Relaxed structures from a DFT study of the C vacancy at the Si core of the Lomer edge dislocation in SiC (F-43m)

They can include metastable forms and reference structures, such as a clean host or a free molecule. Learned potentials proposed many of the starting structures, and made any amorphous part.

The defect in the dipole's cell (C279Si280), relaxed in r2SCAN:
559
Lattice="15.3561 -15.482 -1.5404 15.3562 15.482 1.5401 0 0 12.3218" pbc="T T T"
Si 15.336 -13.827 -0.002
C 13.933 -12.658 -0.001
C 17.004 -12.743 -0.008
Si 15.753 -9.399 -0.001
Si 18.834 -9.438 0
Si 12.74 -9.321 0
Si 9.732 -9.211 0
C 14.279 -8.265 0
C 17.317 -8.303 0
C 20.437 -8.346 0
C 8.189 -8.2 0
C 11.271 -8.208 0
Si 6.64 -5.172 0
Si 9.711 -5.156 0
Si 12.719 -5.063 0
Si 15.722 -4.984 0
Si 18.815 -4.945 0
Si 21.964 -4.874 0
Si 25.122 -4.875 0
C 8.169 -4.177 0
C 5.163 -4.081 0
C 11.177 -4.048 0
C 14.15 -3.9 0
C 17.207 -3.857 0
C 20.335 -3.788 0
C 26.748 -3.79 0
C 23.543 -3.689 0
Si 6.681 -0.962 0
Si 9.198 -0.969 0
Si 4.172 -0.877 0
Si 12.161 -0.666 0
Si 1.148 -0.607 0
Si 15.235 -0.58 0
Si 18.349 -0.515 0
Si 28.744 -0.521 0
Si 21.55 -0.365 0
Si 25.543 -0.366 0
Si 6.423 1.569 1.428
C 15.077 -14.91 1.539
Si 14.083 -11.568 1.539
Si 17.14 -11.642 1.534
C 18.776 -10.567 1.533
C 15.677 -10.497 1.537
C 12.684 -10.378 1.54
Si 8.187 -7.188 1.541
Si 11.268 -7.185 1.54
Si 14.283 -7.194 1.539
Si 17.324 -7.191 1.54
Si 20.435 -7.198 1.541
Si 23.546 -7.198 1.542
C 6.638 -6.185 1.542
C 9.728 -6.174 1.54
C 12.771 -6.114 1.539
C 15.783 -6.08 1.54
C 18.865 -6.072 1.54
C 21.988 -6.029 1.541
Si 8.149 -3.155 1.524
Si 11.084 -2.991 1.527
Si 14.021 -2.815 1.54
Si 17.086 -2.756 1.54
Si 20.251 -2.664 1.54
Si 26.832 -2.666 1.54
Si 23.543 -2.534 1.54
C 6.716 -2.052 1.542
C 9.552 -2.014 1.515
C 12.419 -1.748 1.539
C 15.45 -1.667 1.54
C 18.552 -1.611 1.54
C 28.529 -1.615 1.54
C 21.769 -1.48 1.54
C 25.319 -1.48 1.54
Si 10.145 1.461 1.543
Si 3.097 1.574 1.528
Si 13.325 1.602 1.54
Si 16.416 1.661 1.54
Si 19.44 1.756 1.54
Si 27.661 1.756 1.54
Si 22.26 2.083 1.54
Si 24.839 2.083 1.54
C 8.269 2.473 1.548
C 4.825 2.647 1.512
C 11.604 2.666 1.54
C 14.764 2.756 1.54
C 17.817 2.826 1.54
C 20.705 3.044 1.54
C 26.395 3.044 1.54
C 23.55 3.319 1.54
Si 6.633 5.96 1.542
Si 9.767 5.968 1.544
Si 12.908 6.042 1.541
Si 15.985 6.08 1.54
Si 18.995 6.157 1.54
Si 22.004 6.27 1.54
C 8.195 7.124 1.541
C 11.307 7.14 1.542
C 14.419 7.175 1.541
C 17.454 7.21 1.54
C 20.462 7.268 1.54
Si 18.983 10.391 1.54
Si 12.909 10.532 1.541
Si 15.987 10.474 1.541
C 17.545 11.546 1.54
C 14.51 11.613 1.541
Si 5.221 -3.06 1.56
C 3.865 -1.848 1.576
C 5.934 0.403 2.98
Si 15.322 -13.824 3.079
C 13.924 -12.655 3.08
C 16.98 -12.731 3.078
Si 15.752 -9.401 3.079
Si 18.836 -9.447 3.078
Si 12.74 -9.32 3.08
Si 9.732 -9.211 3.081
C 14.279 -8.266 3.079
C 17.318 -8.308 3.079
C 20.435 -8.35 3.08
C 8.19 -8.2 3.081
C 11.271 -8.207 3.08
Si 6.648 -5.171 3.084
Si 9.713 -5.151 3.075
Si 12.721 -5.061 3.075
Si 15.724 -4.986 3.08
Si 18.816 -4.945 3.08
Si 21.965 -4.874 3.081
Si 25.122 -4.874 3.081
C 8.173 -4.163 3.072
C 5.17 -4.087 3.098
C 11.179 -4.042 3.07
C 14.154 -3.901 3.079
C 17.208 -3.858 3.08
C 20.336 -3.788 3.08
C 26.749 -3.79 3.081
C 23.543 -3.689 3.081
Si 7.03 -1.04 3.065
Si 9.321 -1.028 3.076
Si 4.176 -0.697 3.051
Si 12.186 -0.669 3.08
Si 1.131 -0.592 3.077
Si 15.243 -0.581 3.081
Si 18.352 -0.515 3.081
Si 28.739 -0.518 3.08
Si 21.55 -0.364 3.08
Si 25.542 -0.365 3.08
C 10.468 0.388 3.078
C 2.812 0.506 3.074
C 13.57 0.518 3.08
C 16.661 0.575 3.08
C 19.761 0.67 3.08
C 27.334 0.671 3.08
C 22.729 1.066 3.08
C 24.367 1.066 3.08
Si 8.219 3.613 3.093
Si 4.931 3.755 3.072
Si 11.475 3.769 3.083
Si 14.61 3.849 3.081
Si 17.659 3.914 3.081
Si 20.612 4.096 3.08
Si 26.485 4.097 3.08
Si 23.548 4.284 3.08
C 6.612 4.793 3.08
C 9.795 4.808 3.087
C 12.976 4.925 3.082
C 16.069 4.989 3.081
C 19.056 5.102 3.081
C 22.017 5.265 3.081
C 25.079 5.266 3.08
Si 11.299 8.285 3.083
Si 14.404 8.283 3.082
Si 17.44 8.275 3.083
Si 20.457 8.287 3.082
C 12.865 9.407 3.082
C 15.937 9.387 3.084
C 18.948 9.35 3.084
C 9.744 9.453 3.082
Si 17.655 12.612 3.096
Si 14.63 12.716 3.08
C 16.259 13.795 3.082
C 15.074 -14.909 4.621
Si 14.079 -11.567 4.621
Si 17.131 -11.638 4.621
C 18.769 -10.566 4.621
C 15.671 -10.493 4.621
C 12.682 -10.376 4.621
Si 8.19 -7.188 4.622
Si 11.269 -7.183 4.619
Si 14.284 -7.194 4.619
Si 17.326 -7.194 4.62
Si 20.435 -7.2 4.62
Si 23.545 -7.199 4.621
C 6.644 -6.184 4.624
C 9.73 -6.169 4.618
C 12.772 -6.112 4.618
C 15.786 -6.082 4.62
C 18.866 -6.073 4.62
C 21.988 -6.03 4.621
Si 8.18 -3.164 4.617
Si 5.25 -3.023 4.622
Si 11.116 -3.009 4.618
Si 14.033 -2.817 4.62
Si 17.091 -2.756 4.621
Si 20.254 -2.664 4.621
Si 26.835 -2.665 4.62
Si 23.545 -2.534 4.621
C 6.762 -2.038 4.618
C 9.597 -2.039 4.617
C 3.935 -1.76 4.616
C 12.439 -1.753 4.62
C 15.459 -1.668 4.62
C 18.556 -1.611 4.621
C 28.534 -1.613 4.621
C 21.771 -1.479 4.621
C 25.32 -1.48 4.621
Si 6.251 1.446 4.587
Si 10.14 1.443 4.62
Si 3.058 1.589 4.616
Si 13.326 1.599 4.621
Si 16.417 1.66 4.621
Si 19.44 1.755 4.621
Si 27.656 1.756 4.62
Si 22.259 2.083 4.621
Si 24.837 2.083 4.621
C 8.2 2.422 4.616
C 4.792 2.653 4.612
C 11.595 2.66 4.621
C 14.762 2.756 4.62
C 17.816 2.826 4.62
C 20.704 3.044 4.621
C 26.392 3.045 4.621
C 23.548 3.319 4.621
Si 6.627 5.953 4.622
Si 9.761 5.961 4.625
Si 12.905 6.041 4.622
Si 15.984 6.079 4.622
Si 18.995 6.156 4.622
Si 22.005 6.269 4.621
C 8.191 7.12 4.622
C 11.304 7.137 4.623
C 14.418 7.173 4.623
C 17.454 7.209 4.623
C 20.462 7.267 4.622
Si 18.986 10.39 4.629
Si 12.911 10.533 4.622
Si 15.989 10.475 4.629
C 17.548 11.544 4.636
C 14.514 11.616 4.622
Si 15.322 -13.824 6.162
C 13.924 -12.655 6.162
C 16.98 -12.731 6.164
Si 15.752 -9.4 6.163
Si 18.836 -9.446 6.163
Si 12.74 -9.319 6.162
Si 9.734 -9.211 6.161
C 14.278 -8.264 6.162
C 17.318 -8.307 6.162
C 20.435 -8.35 6.161
C 8.193 -8.201 6.161
C 11.271 -8.205 6.161
Si 6.651 -5.165 6.161
Si 9.72 -5.155 6.161
Si 12.729 -5.067 6.161
Si 15.727 -4.987 6.161
Si 18.818 -4.946 6.161
Si 21.966 -4.874 6.16
Si 25.124 -4.874 6.16
C 8.182 -4.167 6.161
C 5.178 -4.065 6.161
C 11.191 -4.052 6.161
C 14.159 -3.903 6.161
C 17.211 -3.858 6.161
C 20.337 -3.788 6.161
C 26.752 -3.789 6.161
C 23.545 -3.689 6.161
Si 7.035 -1.037 6.161
Si 9.333 -1.033 6.161
Si 4.183 -0.681 6.161
Si 12.193 -0.673 6.161
Si 1.132 -0.587 6.161
Si 15.246 -0.582 6.161
Si 18.353 -0.516 6.161
Si 28.739 -0.517 6.161
Si 21.551 -0.365 6.161
Si 25.542 -0.365 6.161
C 5.905 0.386 6.161
C 10.473 0.384 6.161
C 2.806 0.511 6.161
C 13.573 0.517 6.161
C 16.662 0.575 6.161
C 19.761 0.671 6.161
C 27.333 0.671 6.161
C 22.729 1.066 6.161
C 24.366 1.066 6.161
Si 8.193 3.586 6.161
Si 4.918 3.757 6.161
Si 11.469 3.765 6.161
Si 14.608 3.848 6.161
Si 17.659 3.913 6.161
Si 20.612 4.095 6.161
Si 26.484 4.097 6.161
Si 23.548 4.284 6.161
C 6.602 4.788 6.161
C 9.783 4.793 6.161
C 12.972 4.922 6.161
C 16.067 4.987 6.161
C 19.056 5.101 6.161
C 22.017 5.264 6.161
C 25.079 5.266 6.161
Si 11.3 8.286 6.161
Si 14.405 8.283 6.164
Si 17.442 8.274 6.164
Si 20.461 8.287 6.163
C 18.951 9.348 6.167
C 12.867 9.408 6.162
C 15.94 9.387 6.166
C 9.745 9.452 6.161
Si 14.639 12.72 6.16
Si 17.691 12.651 6.159
C 16.272 13.807 6.16
C 15.077 -14.91 7.703
Si 14.083 -11.568 7.702
Si 17.14 -11.642 7.708
C 18.776 -10.567 7.708
C 15.677 -10.496 7.704
C 12.684 -10.377 7.702
Si 8.19 -7.187 7.701
Si 11.269 -7.182 7.703
Si 14.284 -7.193 7.703
Si 17.324 -7.191 7.701
Si 20.436 -7.198 7.701
Si 23.547 -7.198 7.699
C 6.644 -6.184 7.698
C 9.73 -6.169 7.704
C 12.772 -6.111 7.705
C 15.785 -6.08 7.701
C 18.866 -6.072 7.701
C 21.989 -6.03 7.7
Si 8.18 -3.164 7.706
Si 5.25 -3.023 7.7
Si 11.116 -3.009 7.704
Si 14.034 -2.817 7.701
Si 17.091 -2.756 7.701
Si 20.254 -2.664 7.701
Si 26.835 -2.666 7.701
Si 23.545 -2.534 7.701
C 6.762 -2.038 7.705
C 9.597 -2.039 7.705
C 3.935 -1.76 7.706
C 12.439 -1.753 7.702
C 15.459 -1.668 7.701
C 18.556 -1.611 7.701
C 28.534 -1.613 7.701
C 21.771 -1.48 7.701
C 25.32 -1.48 7.701
Si 6.251 1.446 7.736
Si 10.139 1.443 7.702
Si 3.058 1.589 7.707
Si 13.325 1.599 7.701
Si 16.417 1.66 7.701
Si 19.44 1.755 7.701
Si 27.656 1.756 7.701
Si 22.259 2.083 7.701
Si 24.838 2.083 7.701
C 8.2 2.422 7.706
C 4.792 2.653 7.71
C 11.595 2.66 7.701
C 14.762 2.756 7.701
C 17.816 2.826 7.701
C 20.704 3.043 7.701
C 26.392 3.045 7.701
C 23.548 3.319 7.701
Si 6.627 5.953 7.7
Si 9.761 5.961 7.697
Si 12.905 6.04 7.7
Si 15.983 6.077 7.701
Si 18.996 6.155 7.701
Si 22.007 6.269 7.701
C 8.191 7.12 7.7
C 11.304 7.137 7.699
C 14.417 7.171 7.701
C 17.454 7.205 7.701
C 20.464 7.265 7.701
Si 18.997 10.401 7.701
Si 12.915 10.535 7.701
Si 16.001 10.486 7.701
C 14.521 11.619 7.701
C 17.57 11.569 7.701
Si 15.336 -13.827 9.243
C 13.933 -12.658 9.243
C 17.004 -12.742 9.249
Si 15.753 -9.399 9.243
Si 18.835 -9.438 9.242
Si 12.741 -9.32 9.242
Si 9.733 -9.211 9.242
C 14.279 -8.265 9.242
C 17.317 -8.302 9.241
C 20.437 -8.346 9.241
C 8.191 -8.2 9.241
C 11.272 -8.207 9.242
Si 6.648 -5.171 9.238
Si 9.713 -5.151 9.247
Si 12.72 -5.061 9.247
Si 15.724 -4.985 9.242
Si 18.817 -4.945 9.241
Si 21.965 -4.874 9.241
Si 25.123 -4.874 9.241
C 5.17 -4.087 9.225
C 14.154 -3.9 9.243
C 17.208 -3.857 9.242
C 20.336 -3.788 9.241
C 26.749 -3.79 9.241
C 23.544 -3.689 9.241
Si 9.321 -1.028 9.247
Si 12.186 -0.669 9.242
Si 1.131 -0.592 9.246
Si 15.243 -0.581 9.241
Si 18.352 -0.515 9.241
Si 28.739 -0.518 9.242
Si 21.551 -0.365 9.241
Si 25.542 -0.365 9.241
C 10.468 0.388 9.244
C 2.812 0.506 9.248
C 13.57 0.518 9.242
C 16.661 0.575 9.242
C 19.761 0.67 9.242
C 27.334 0.671 9.242
C 22.729 1.066 9.241
C 24.367 1.066 9.241
Si 8.219 3.613 9.229
Si 4.931 3.755 9.25
Si 11.475 3.769 9.239
Si 14.61 3.848 9.242
Si 17.66 3.913 9.242
Si 20.613 4.095 9.242
Si 26.485 4.097 9.242
Si 23.549 4.284 9.242
C 6.612 4.793 9.242
C 9.795 4.807 9.235
C 12.975 4.924 9.241
C 16.069 4.987 9.242
C 19.057 5.101 9.242
C 22.018 5.264 9.242
C 25.08 5.265 9.242
Si 11.301 8.286 9.239
Si 14.405 8.283 9.238
Si 17.442 8.275 9.238
Si 20.461 8.287 9.239
C 18.952 9.348 9.235
C 12.867 9.408 9.24
C 15.94 9.387 9.236
C 9.746 9.453 9.24
Si 14.639 12.72 9.242
Si 17.691 12.651 9.243
C 16.272 13.807 9.242
C 8.173 -4.163 9.25
C 11.178 -4.042 9.252
Si 7.03 -1.04 9.257
Si 4.176 -0.698 9.271
C 5.933 0.403 9.342
C 3.865 -1.848 10.747
C 15.096 -14.915 10.782
Si 14.085 -11.567 10.782
Si 17.142 -11.638 10.782
C 18.771 -10.552 10.782
C 15.677 -10.495 10.782
C 12.685 -10.378 10.782
Si 8.187 -7.188 10.782
Si 11.268 -7.184 10.782
Si 14.283 -7.193 10.782
Si 17.324 -7.19 10.782
Si 20.436 -7.197 10.782
Si 23.547 -7.197 10.781
C 6.638 -6.184 10.78
C 9.728 -6.174 10.783
C 12.771 -6.113 10.783
C 15.783 -6.079 10.782
C 18.865 -6.071 10.782
C 21.989 -6.029 10.781
Si 8.149 -3.155 10.799
Si 5.221 -3.06 10.763
Si 11.084 -2.991 10.795
Si 14.021 -2.814 10.783
Si 17.086 -2.756 10.782
Si 20.252 -2.664 10.782
Si 26.832 -2.666 10.782
Si 23.543 -2.534 10.782
C 6.716 -2.052 10.781
C 9.552 -2.014 10.808
C 12.419 -1.748 10.783
C 15.45 -1.667 10.782
C 18.552 -1.611 10.782
C 28.529 -1.615 10.781
C 21.769 -1.48 10.782
C 25.319 -1.48 10.782
Si 10.145 1.461 10.779
Si 3.096 1.574 10.794
Si 13.325 1.602 10.782
Si 16.416 1.661 10.782
Si 19.44 1.755 10.782
Si 27.661 1.756 10.782
Si 22.26 2.083 10.782
Si 24.84 2.083 10.782
C 8.269 2.473 10.773
C 4.825 2.647 10.809
C 11.604 2.666 10.782
C 14.764 2.756 10.782
C 17.817 2.825 10.782
C 20.705 3.043 10.782
C 26.396 3.044 10.782
C 23.55 3.319 10.782
Si 6.633 5.96 10.78
Si 9.767 5.968 10.777
Si 12.908 6.042 10.78
Si 15.985 6.079 10.781
Si 18.996 6.156 10.781
Si 22.006 6.269 10.781
C 8.195 7.124 10.78
C 11.307 7.14 10.78
C 14.419 7.174 10.78
C 17.455 7.209 10.78
C 20.463 7.267 10.78
Si 18.986 10.39 10.773
Si 12.911 10.533 10.781
Si 15.989 10.475 10.774
C 17.548 11.544 10.767
C 14.514 11.615 10.78
Si 6.423 1.57 10.894
C 10.427 0.398 12.322
C 2.886 0.472 12.322
C 13.555 0.518 12.322
C 16.655 0.575 12.322
C 19.759 0.67 12.322
C 27.34 0.671 12.322
C 22.729 1.066 12.322
C 24.368 1.066 12.322
Si 8.241 3.635 12.322
Si 4.923 3.781 12.322
Si 11.482 3.772 12.322
Si 14.612 3.849 12.322
Si 17.66 3.914 12.322
Si 20.613 4.096 12.322
Si 26.486 4.097 12.322
Si 23.549 4.284 12.322
C 6.618 4.801 12.322
C 9.805 4.817 12.322
C 12.979 4.927 12.322
C 16.07 4.989 12.322
C 19.057 5.102 12.322
C 22.017 5.265 12.322
C 25.08 5.265 12.322
Si 11.3 8.286 12.322
Si 14.404 8.283 12.321
Si 17.44 8.275 12.32
Si 20.458 8.287 12.32
C 12.865 9.407 12.321
C 15.937 9.387 12.319
C 18.949 9.35 12.319
C 9.745 9.453 12.322
Si 17.655 12.612 12.307
Si 14.63 12.715 12.322
C 16.259 13.794 12.32
